Relaxed structures from a DFT study of Cd on Ga's site at the I2 stacking fault on (0001) in GaN (P63mc)

They can include metastable forms and reference structures, such as a clean host or a free molecule. Learned potentials proposed many of the starting structures, and made any amorphous part.

A guest at one site (CdGa119N120, charge -1), relaxed in r2SCAN:
240
Lattice="9.551 -5.5143 0 0 11.0286 0 -1.5918 -0.9191 25.9299" pbc="T T T"
N 4.776 -2.757 1.943
N 7.961 -2.757 1.943
N 0.001 0 1.944
N 3.184 0 1.943
N 6.368 0 1.943
N 1.593 2.757 1.943
N 4.775 2.757 1.942
N 7.96 2.757 1.943
N 0.001 5.515 1.943
N 3.184 5.514 1.943
N 6.368 5.514 1.943
N 1.592 8.272 1.943
Ga 6.369 -3.676 2.585
Ga 1.593 -0.919 2.587
Ga 4.776 -0.919 2.587
Ga 7.96 -0.919 2.585
Ga 0.001 1.838 2.587
Ga 3.184 1.838 2.587
Ga 6.367 1.838 2.585
Ga 1.593 4.595 2.587
Ga 4.776 4.595 2.585
Ga 7.96 4.595 2.587
Ga 0.001 7.353 2.585
Ga 3.184 7.353 2.585
N 6.369 -3.676 4.53
N 1.593 -0.919 4.533
N 4.777 -0.919 4.533
N 7.96 -0.92 4.53
N 0.001 1.838 4.533
N 3.184 1.838 4.533
N 6.367 1.838 4.53
N 1.593 4.596 4.533
N 4.776 4.594 4.53
N 7.959 4.595 4.533
N 0.001 7.354 4.53
N 3.184 7.354 4.53
Ga 4.777 -2.759 5.177
Ga 7.96 -2.757 5.18
Ga 0.001 0 5.181
Ga 3.184 0 5.181
Ga 6.37 0.001 5.177
Ga 1.593 2.757 5.181
Ga 4.776 2.757 5.18
Ga 7.959 2.755 5.177
Ga -0.001 5.516 5.177
Ga 3.186 5.516 5.177
Ga 6.366 5.515 5.177
Ga 1.592 8.272 5.18
N 4.779 -2.763 7.118
N 7.96 -2.757 7.124
N -0.002 -0.001 7.124
N 3.186 -0.001 7.124
N 6.374 0.001 7.118
N 1.592 2.76 7.124
N 4.776 2.757 7.124
N 7.957 2.752 7.118
N -0.003 5.52 7.118
N 3.188 5.52 7.118
N 6.362 5.515 7.118
N 1.592 8.272 7.124
Ga 6.37 -3.679 7.776
Ga 1.592 -0.918 7.776
Ga 4.786 -0.924 7.761
Ga 7.963 -0.919 7.776
Ga 0.001 1.838 7.776
Ga 3.184 1.838 7.776
Ga 6.366 1.836 7.776
Ga 1.592 4.606 7.761
Ga 4.773 4.595 7.776
Ga 7.95 4.59 7.761
Ga -0.001 7.355 7.776
Ga 3.186 7.355 7.776
N 6.374 -3.683 9.721
N 1.592 -0.915 9.717
N 4.802 -0.934 9.689
N 7.969 -0.921 9.721
N 0.003 1.837 9.717
N 3.181 1.837 9.717
N 6.361 1.831 9.721
N 1.592 4.625 9.689
N 4.767 4.594 9.721
N 7.934 4.581 9.689
N -0.002 7.362 9.721
N 3.187 7.362 9.721
Ga 4.786 -2.757 10.369
Ga 7.968 -2.762 10.371
Ga -0.023 -0.013 10.354
Ga 3.208 -0.013 10.354
Ga 6.373 -0.008 10.369
Ga 1.592 2.785 10.354
Ga 4.768 2.753 10.371
Ga 7.95 2.758 10.369
Ga 0.006 5.523 10.369
Ga 3.179 5.523 10.369
Ga 6.363 5.506 10.369
Ga 1.592 8.281 10.371
N -0.179 -0.104 12.244
N 3.365 -0.104 12.244
N 1.593 2.965 12.244
N 4.802 -2.78 12.318
N 7.964 -2.759 12.322
N 6.402 -0.011 12.318
N 7.934 2.734 12.318
N 4.772 2.755 12.322
N -0.007 5.549 12.318
N 3.192 5.549 12.318
N 6.334 5.504 12.318
N 1.592 8.277 12.322
Ga 7.935 -4.608 12.953
Ga 3.208 -1.852 12.952
Ga 6.374 -1.841 12.959
Cd 1.593 0.919 12.971
Ga 4.801 0.906 12.953
Ga 7.96 0.919 12.963
Ga 0 3.704 12.952
Ga 3.185 3.705 12.953
Ga 6.362 3.673 12.959
Ga 1.593 6.441 12.959
Ga 4.776 6.434 12.964
Ga -0.023 9.176 12.953
N 7.956 -4.592 14.921
N 3.184 -1.842 14.921
N 6.366 -1.837 14.921
N 4.78 0.922 14.921
N 7.96 0.919 14.925
N -0.003 3.678 14.921
N 3.188 3.678 14.921
N 6.37 3.678 14.922
N 1.593 6.432 14.921
N 4.776 6.434 14.925
N 0.001 9.186 14.921
N 1.593 0.919 15.161
Ga 6.368 -3.676 15.558
Ga 1.593 -0.927 15.588
Ga 4.771 -0.916 15.555
Ga 7.96 -0.919 15.558
Ga -0.007 1.843 15.588
Ga 3.192 1.843 15.588
Ga 6.368 1.839 15.558
Ga 1.593 4.59 15.555
Ga 4.777 4.595 15.558
Ga 7.965 4.599 15.555
Ga 0.001 7.352 15.558
Ga 3.184 7.352 15.558
N 6.365 -3.675 17.518
N 4.775 -0.918 17.519
N 7.957 -0.916 17.518
N 6.371 1.839 17.518
N 1.593 4.594 17.519
N 4.779 4.598 17.518
N 7.961 4.596 17.519
N 0 7.349 17.518
N 3.185 7.349 17.518
N 1.593 -0.943 17.554
N -0.02 1.85 17.554
N 3.205 1.85 17.554
Ga 6.367 -1.837 18.149
Ga 1.593 0.919 18.127
Ga 7.96 0.919 18.149
Ga 6.369 3.677 18.149
Ga 1.593 6.432 18.149
Ga 4.776 6.434 18.149
Ga 7.953 -4.595 18.16
Ga 3.188 -1.843 18.16
Ga 4.783 0.919 18.16
Ga -0.002 3.682 18.16
Ga 3.188 3.682 18.161
Ga -0.003 9.185 18.161
N 7.955 -4.598 20.117
N 3.189 -1.841 20.117
N 6.369 -1.839 20.108
N 1.593 0.919 20.102
N 4.781 0.917 20.117
N 7.96 0.919 20.108
N 0.001 3.682 20.117
N 3.184 3.682 20.117
N 6.367 3.676 20.108
N 1.593 6.435 20.108
N 4.776 6.434 20.108
N -0.004 9.188 20.117
Ga 6.367 -3.676 20.744
Ga 1.593 -0.917 20.736
Ga 4.779 -0.92 20.746
Ga 7.959 -0.918 20.744
Ga 0.003 1.837 20.736
Ga 3.183 1.837 20.736
Ga 6.37 1.839 20.744
Ga 1.593 4.598 20.746
Ga 4.777 4.596 20.744
Ga 7.957 4.594 20.746
Ga 0 7.351 20.744
Ga 3.185 7.351 20.744
N 6.367 -3.675 22.699
N 1.593 -0.919 22.695
N 4.777 -0.919 22.7
N 7.959 -0.918 22.699
N 0.001 1.838 22.695
N 3.184 1.838 22.695
N 6.369 1.839 22.699
N 1.593 4.596 22.7
N 4.778 4.596 22.699
N 7.959 4.595 22.7
N 0.001 7.351 22.699
N 3.184 7.351 22.699
Ga 7.961 -4.594 23.332
Ga 3.183 -1.838 23.332
Ga 6.368 -1.838 23.335
Ga 1.592 0.919 23.33
Ga 4.776 0.92 23.332
Ga 7.96 0.919 23.335
Ga 0 3.675 23.332
Ga 3.185 3.676 23.332
Ga 6.368 3.676 23.335
Ga 1.593 6.433 23.335
Ga 4.776 6.434 23.335
Ga 0.002 9.191 23.332
N 7.96 -4.595 25.285
N 3.184 -1.838 25.284
N 6.368 -1.838 25.287
N 1.592 0.919 25.283
N 4.776 0.919 25.284
N 7.96 0.919 25.286
N 0.001 3.676 25.284
N 3.185 3.676 25.284
N 6.368 3.676 25.287
N 1.593 6.434 25.287
N 4.776 6.433 25.286
N 0.001 9.191 25.285
Ga 3.185 -3.675 25.924
Ga 6.369 -3.676 25.924
Ga -1.591 -0.919 25.924
Ga 1.593 -0.919 25.924
Ga 4.776 -0.919 25.923
Ga 0.001 1.838 25.924
Ga 3.184 1.838 25.923
Ga 6.368 1.838 25.924
Ga -1.591 4.595 25.924
Ga 1.592 4.595 25.923
Ga 4.776 4.595 25.924
Ga 0.001 7.353 25.924

A guest at one site (CdGa119N120, charge -1), relaxed in r2SCAN:
240
Lattice="9.551 -5.5143 0 0 11.0286 0 -1.5918 -0.9191 25.9299" pbc="T T T"
N 4.775 -2.757 1.937
N 7.96 -2.757 1.941
N 0 0 1.941
N 3.183 -0.001 1.941
N 6.367 0 1.938
N 1.591 2.757 1.941
N 4.776 2.757 1.937
N 7.959 2.758 1.941
N 0 5.514 1.937
N 3.184 5.514 1.938
N 6.368 5.514 1.941
N 1.592 8.272 1.941
Ga 6.366 -3.675 2.584
Ga 1.591 -0.919 2.59
Ga 4.777 -0.92 2.586
Ga 7.96 -0.918 2.586
Ga 0 1.837 2.59
Ga 3.185 1.839 2.584
Ga 6.366 1.838 2.586
Ga 1.592 4.596 2.586
Ga 4.775 4.594 2.586
Ga 7.96 4.596 2.59
Ga 0 7.351 2.584
Ga 3.185 7.352 2.586
N 6.364 -3.674 4.524
N 1.592 -0.919 4.534
N 4.778 -0.921 4.528
N 7.96 -0.916 4.528
N 0 1.838 4.534
N 3.187 1.84 4.524
N 6.364 1.837 4.528
N 1.592 4.598 4.528
N 4.773 4.593 4.528
N 7.959 4.595 4.534
N 0 7.348 4.524
N 3.187 7.351 4.528
Ga 4.775 -2.757 5.184
Ga 7.954 -2.754 5.174
Ga 0 0 5.196
Ga 3.189 0.003 5.174
Ga 6.367 0 5.182
Ga 1.597 2.76 5.174
Ga 4.776 2.758 5.184
Ga 7.959 2.751 5.174
Ga 0 5.513 5.183
Ga 3.184 5.514 5.182
Ga 6.363 5.517 5.174
Ga 1.592 8.266 5.174
N 4.772 -2.755 7.128
N 7.945 -2.749 7.108
N 0 0 7.142
N 3.198 0.008 7.108
N 6.367 0 7.123
N 7.959 2.74 7.108
N 1.606 2.765 7.108
N 4.779 2.759 7.128
N 0 5.51 7.128
N 3.184 5.514 7.123
N 6.353 5.522 7.108
N 1.592 8.255 7.108
Ga 6.368 -3.677 7.773
Ga 1.615 -0.933 7.764
Ga 4.777 -0.917 7.779
Ga 7.957 -0.919 7.779
Ga 3.183 1.838 7.773
Ga 6.368 1.835 7.779
Ga 0 1.865 7.764
Ga 1.595 4.595 7.779
Ga 4.774 4.597 7.779
Ga 7.936 4.582 7.764
Ga 3.183 7.35 7.779
Ga 0 7.353 7.773
N 6.37 -3.678 9.724
N 1.777 -1.026 9.651
N 4.81 -0.926 9.727
N 7.948 -0.886 9.727
N 3.181 1.836 9.724
N 6.344 1.812 9.727
N 0 2.052 9.651
N 7.774 4.488 9.651
N 1.603 4.628 9.727
N 4.741 4.588 9.727
N 3.207 7.326 9.727
N 0 7.356 9.724
Ga 4.779 -2.759 10.359
Ga 7.956 -2.731 10.358
Cd 0 0 10.383
Ga 3.208 -0.011 10.358
Ga 6.367 0 10.373
Ga 7.938 2.741 10.358
Ga 1.595 2.783 10.358
Ga 4.772 2.755 10.359
Ga 0 5.518 10.359
Ga 3.184 5.514 10.373
Ga 6.343 5.503 10.358
Ga 1.613 8.256 10.358
N 4.773 -2.756 12.323
N 7.954 -2.757 12.327
N 3.187 0.004 12.327
N 6.367 0 12.334
N 1.597 2.757 12.327
N 4.778 2.759 12.323
N 7.961 2.752 12.327
N 0 5.511 12.323
N 3.184 5.514 12.334
N 6.364 5.518 12.327
N 1.589 8.266 12.327
N 0 0 12.565
Ga 7.953 -4.592 12.996
Ga 3.178 -1.835 12.956
Ga 6.365 -1.84 12.962
Ga 1.598 0.922 12.996
Ga 4.776 0.921 12.962
Ga 7.961 0.917 12.962
Ga 0 3.669 12.956
Ga 3.186 3.675 12.962
Ga 6.373 3.679 12.956
Ga 1.589 6.432 12.962
Ga 4.775 6.436 12.962
Ga 0 9.184 12.996
N 3.181 -1.837 14.921
N 6.361 -1.837 14.925
N 4.78 0.923 14.925
N 7.961 0.913 14.925
N 0 3.672 14.921
N 3.189 3.677 14.925
N 6.37 3.678 14.921
N 1.59 6.427 14.925
N 4.771 6.437 14.925
N 7.939 -4.584 14.964
N 1.612 0.93 14.964
N 0 9.167 14.964
Ga 6.356 -3.67 15.575
Ga 1.589 -0.917 15.565
Ga 4.772 -0.916 15.557
Ga 7.958 -0.925 15.557
Ga 0 1.834 15.565
Ga 3.195 1.844 15.575
Ga 6.372 1.839 15.557
Ga 1.593 4.59 15.557
Ga 4.779 4.599 15.557
Ga 7.962 4.597 15.565
Ga 0 7.339 15.575
Ga 3.178 7.354 15.557
N 6.36 -3.672 17.53
N 1.593 -0.92 17.524
N 4.774 -0.917 17.516
N 7.958 -0.921 17.516
N 0 1.839 17.524
N 3.19 1.842 17.53
N 6.37 1.838 17.516
N 1.593 4.593 17.516
N 4.777 4.597 17.516
N 7.958 4.594 17.524
N 0 7.344 17.53
N 3.181 7.352 17.516
Ga 7.957 -4.594 18.15
Ga 3.183 -1.838 18.151
Ga 6.365 -1.836 18.153
Ga 1.594 0.92 18.15
Ga 4.779 0.919 18.154
Ga 7.958 0.915 18.153
Ga 0 3.676 18.151
Ga 3.186 3.679 18.153
Ga 6.367 3.676 18.151
Ga 1.593 6.43 18.153
Ga 4.772 6.434 18.153
Ga 0 9.188 18.15
N 7.959 -4.595 20.107
N 3.185 -1.839 20.107
N 6.367 -1.837 20.108
N 1.592 0.919 20.107
N 4.777 0.918 20.108
N 7.958 0.918 20.108
N 0 3.677 20.107
N 3.184 3.677 20.108
N 6.366 3.675 20.107
N 1.593 6.432 20.108
N 4.774 6.433 20.108
N 0 9.19 20.107
Ga 6.367 -3.676 20.741
Ga 1.592 -0.919 20.74
Ga 4.775 -0.919 20.743
Ga 7.959 -0.919 20.743
Ga 0 1.838 20.74
Ga 3.184 1.838 20.741
Ga 6.368 1.838 20.743
Ga 1.592 4.595 20.743
Ga 4.776 4.595 20.743
Ga 7.959 4.595 20.74
Ga 0 7.352 20.741
Ga 3.184 7.352 20.743
N 6.367 -3.676 22.693
N 1.592 -0.919 22.693
N 4.775 -0.919 22.694
N 7.959 -0.919 22.695
N 0 1.838 22.693
N 3.184 1.838 22.693
N 6.368 1.838 22.695
N 1.592 4.595 22.694
N 4.776 4.595 22.695
N 7.959 4.595 22.693
N 0 7.352 22.693
N 3.184 7.352 22.695
Ga 7.959 -4.595 23.332
Ga 3.183 -1.838 23.333
Ga 6.367 -1.839 23.333
Ga 1.592 0.919 23.332
Ga 4.776 0.919 23.333
Ga 7.959 0.919 23.333
Ga 0 3.675 23.333
Ga 3.184 3.676 23.333
Ga 6.368 3.676 23.333
Ga 1.591 6.433 23.333
Ga 4.776 6.433 23.333
Ga 0 9.19 23.332
N 7.959 -4.596 25.281
N 3.183 -1.838 25.281
N 6.367 -1.839 25.281
N 1.592 0.919 25.281
N 4.776 0.919 25.281
N 7.959 0.919 25.282
N 0 3.676 25.281
N 3.184 3.676 25.281
N 6.368 3.676 25.282
N 1.591 6.433 25.281
N 4.776 6.433 25.282
N 0 9.191 25.281
Ga 3.183 -3.676 25.922
Ga 6.368 -3.676 25.925
Ga -1.592 -0.919 25.925
Ga 1.591 -0.919 25.925
Ga 4.775 -0.919 25.923
Ga 0 1.838 25.925
Ga 3.184 1.838 25.922
Ga 6.367 1.838 25.925
Ga -1.592 4.595 25.922
Ga 1.592 4.595 25.923
Ga 4.776 4.595 25.925
Ga 0 7.353 25.925

A guest at one site (CdGa119N120, charge -1), relaxed in r2SCAN:
240
Lattice="9.551 -5.5143 0 0 11.0286 0 -1.5918 -0.9191 25.9299" pbc="T T T"
Ga 0 0 -0.003
N 4.776 -2.757 1.949
N 7.96 -2.757 1.948
N 0.001 0 1.949
N 3.184 0 1.947
N 6.368 0 1.947
N 1.592 2.757 1.947
N 4.776 2.757 1.946
N 7.96 2.757 1.947
N 0 5.514 1.949
N 3.184 5.515 1.947
N 6.368 5.514 1.947
N 1.593 8.272 1.948
Ga 6.368 -3.677 2.586
Ga 1.593 -0.919 2.587
Ga 4.776 -0.918 2.586
Ga 7.96 -0.919 2.587
Ga 0.001 1.838 2.587
Ga 3.185 1.838 2.585
Ga 6.368 1.838 2.586
Ga 1.593 4.595 2.586
Ga 4.776 4.595 2.586
Ga 7.959 4.595 2.586
Ga 0 7.353 2.586
Ga 3.184 7.352 2.587
N 6.368 -3.676 4.535
N 1.592 -0.919 4.536
N 4.776 -0.919 4.536
N 7.96 -0.919 4.537
N 0.001 1.838 4.536
N 3.184 1.838 4.535
N 6.368 1.838 4.535
N 1.593 4.595 4.536
N 4.776 4.595 4.535
N 7.959 4.595 4.536
N 0.001 7.353 4.535
N 3.184 7.353 4.537
Ga 4.777 -2.757 5.178
Ga 7.959 -2.758 5.179
Ga 0 0 5.179
Ga 3.184 0 5.178
Ga 6.368 0 5.179
Ga 1.593 2.757 5.178
Ga 4.776 2.757 5.178
Ga 7.96 2.756 5.178
Ga 0.001 5.515 5.178
Ga 3.184 5.515 5.179
Ga 6.367 5.515 5.178
Ga 1.592 8.272 5.179
N 4.778 -2.757 7.124
N 7.959 -2.759 7.124
N -0.001 -0.001 7.126
N 3.184 0 7.124
N 6.37 -0.001 7.126
N 1.593 2.757 7.124
N 4.776 2.757 7.124
N 7.96 2.755 7.124
N 0.002 5.516 7.124
N 3.184 5.516 7.126
N 6.367 5.516 7.124
N 1.591 8.272 7.124
Ga 6.368 -3.676 7.776
Ga 1.592 -0.919 7.771
Ga 4.776 -0.919 7.771
Ga 7.964 -0.921 7.769
Ga 0.001 1.838 7.771
Ga 3.184 1.838 7.772
Ga 6.368 1.838 7.771
Ga 1.593 4.595 7.771
Ga 4.776 4.595 7.771
Ga 7.956 4.593 7.769
Ga 0.001 7.352 7.776
Ga 3.184 7.357 7.769
N 6.368 -3.676 9.722
N 1.591 -0.918 9.714
N 4.777 -0.918 9.714
N 7.97 -0.925 9.711
N 0.001 1.837 9.714
N 3.184 1.838 9.715
N 6.367 1.837 9.714
N 1.594 4.596 9.714
N 4.774 4.596 9.714
N 7.95 4.589 9.711
N 0.001 7.352 9.722
N 3.184 7.364 9.711
Ga 4.776 -2.752 10.369
Ga 7.964 -2.76 10.369
Ga -0.009 -0.006 10.352
Ga 3.184 0.001 10.366
Ga 6.378 -0.006 10.352
Ga 1.593 2.757 10.366
Ga 4.775 2.757 10.366
Ga 7.956 2.755 10.369
Ga 0.005 5.512 10.369
Ga 3.184 5.526 10.352
Ga 6.364 5.512 10.369
Ga 1.592 8.276 10.369
N 7.967 -2.764 12.316
N 4.778 -2.747 12.316
N -0.025 -0.015 12.281
N 3.184 0.003 12.308
N 6.394 -0.015 12.281
N 1.595 2.756 12.308
N 4.773 2.756 12.308
N 7.952 2.75 12.315
N 0.01 5.511 12.316
N 3.184 5.544 12.281
N 6.358 5.511 12.316
N 1.59 8.281 12.315
Ga 1.569 0.905 12.947
Ga 4.8 0.905 12.947
Ga 3.184 3.703 12.947
Ga 7.955 -4.604 12.964
Ga 3.184 -1.827 12.969
Ga 6.378 -1.838 12.964
Ga 7.964 0.91 12.964
Ga 0.01 3.671 12.969
Ga 6.358 3.671 12.969
Ga 1.598 6.442 12.964
Ga 4.771 6.442 12.964
Ga -0.009 9.191 12.964
N 1.411 0.815 14.836
N 4.957 0.815 14.836
N 3.184 3.885 14.836
N 7.925 -4.607 14.913
N 6.396 -1.862 14.913
N 3.184 -1.83 14.92
N 7.994 0.907 14.913
N 0.008 3.672 14.92
N 6.361 3.672 14.92
N 1.586 6.469 14.913
N 4.783 6.469 14.913
N -0.027 9.167 14.913
Ga 1.565 -0.932 15.549
Ga 4.803 -0.932 15.549
Ga -0.024 1.821 15.549
Ga 6.392 1.821 15.549
Ga 1.595 4.625 15.549
Ga 4.773 4.625 15.549
Ga 6.368 -3.676 15.56
Ga 7.968 -0.924 15.556
Cd 3.184 1.838 15.56
Ga 7.951 4.59 15.556
Ga 0 7.352 15.56
Ga 3.184 7.362 15.556
N 6.368 -3.676 17.519
N 1.587 -0.92 17.515
N 4.781 -0.92 17.515
N 7.963 -0.921 17.516
N -0.003 1.834 17.515
N 6.371 1.834 17.515
N 1.594 4.6 17.515
N 4.774 4.6 17.515
N 7.957 4.593 17.516
N 0 7.352 17.519
N 3.184 7.356 17.516
N 3.184 1.838 17.748
Ga 7.959 -4.596 18.15
Ga 3.184 -1.83 18.144
Ga 6.369 -1.838 18.15
Ga 7.96 0.918 18.15
Ga 0.007 3.672 18.144
Ga 6.361 3.672 18.144
Ga 1.593 6.434 18.15
Ga 4.775 6.434 18.15
Ga -0.001 9.19 18.15
Ga 1.586 0.915 18.181
Ga 4.783 0.915 18.181
Ga 3.184 3.684 18.181
N 7.956 -4.596 20.11
N 3.184 -1.836 20.109
N 6.371 -1.84 20.11
N 1.572 0.908 20.145
N 4.796 0.908 20.145
N 7.963 0.918 20.11
N 0.002 3.675 20.109
N 3.184 3.699 20.145
N 6.366 3.675 20.109
N 1.592 6.437 20.11
N 4.777 6.437 20.11
N -0.002 9.188 20.11
Ga 6.368 -3.676 20.741
Ga 7.961 -0.92 20.74
Ga 3.184 1.838 20.72
Ga 7.958 4.594 20.74
Ga 0.001 7.352 20.741
Ga 3.184 7.354 20.74
Ga 1.589 -0.925 20.752
Ga 4.779 -0.925 20.752
Ga -0.006 1.838 20.752
Ga 6.374 1.838 20.752
Ga 1.589 4.601 20.752
Ga 4.78 4.601 20.752
N 6.368 -3.676 22.7
N 1.592 -0.924 22.708
N 4.776 -0.924 22.708
N 7.959 -0.919 22.699
N -0.004 1.841 22.708
N 3.184 1.838 22.694
N 6.372 1.841 22.708
N 1.588 4.598 22.708
N 4.781 4.598 22.708
N 7.961 4.596 22.699
N 0.001 7.352 22.7
N 3.184 7.351 22.699
Ga 7.958 -4.596 23.336
Ga 3.184 -1.841 23.338
Ga 6.369 -1.839 23.336
Ga 1.594 0.92 23.328
Ga 4.774 0.92 23.328
Ga 7.961 0.918 23.336
Ga -0.002 3.678 23.338
Ga 3.184 3.674 23.328
Ga 6.37 3.678 23.338
Ga 1.592 6.435 23.336
Ga 4.776 6.435 23.336
Ga -0.001 9.19 23.336
N 7.959 -4.596 25.291
N 3.184 -1.839 25.292
N 6.369 -1.839 25.291
N 1.592 0.919 25.287
N 4.776 0.919 25.287
N 7.961 0.918 25.291
N 0 3.677 25.292
N 3.184 3.676 25.287
N 6.369 3.677 25.292
N 1.593 6.435 25.291
N 4.776 6.435 25.291
N -0.001 9.19 25.291
Ga 3.184 -3.676 25.927
Ga 6.368 -3.676 25.927
Ga 1.592 -0.918 25.924
Ga 4.777 -0.918 25.924
Ga 0.001 1.837 25.924
Ga 3.184 1.838 25.922
Ga 6.367 1.837 25.924
Ga -1.591 4.595 25.927
Ga 1.593 4.595 25.924
Ga 4.775 4.595 25.924
Ga 0.001 7.352 25.927
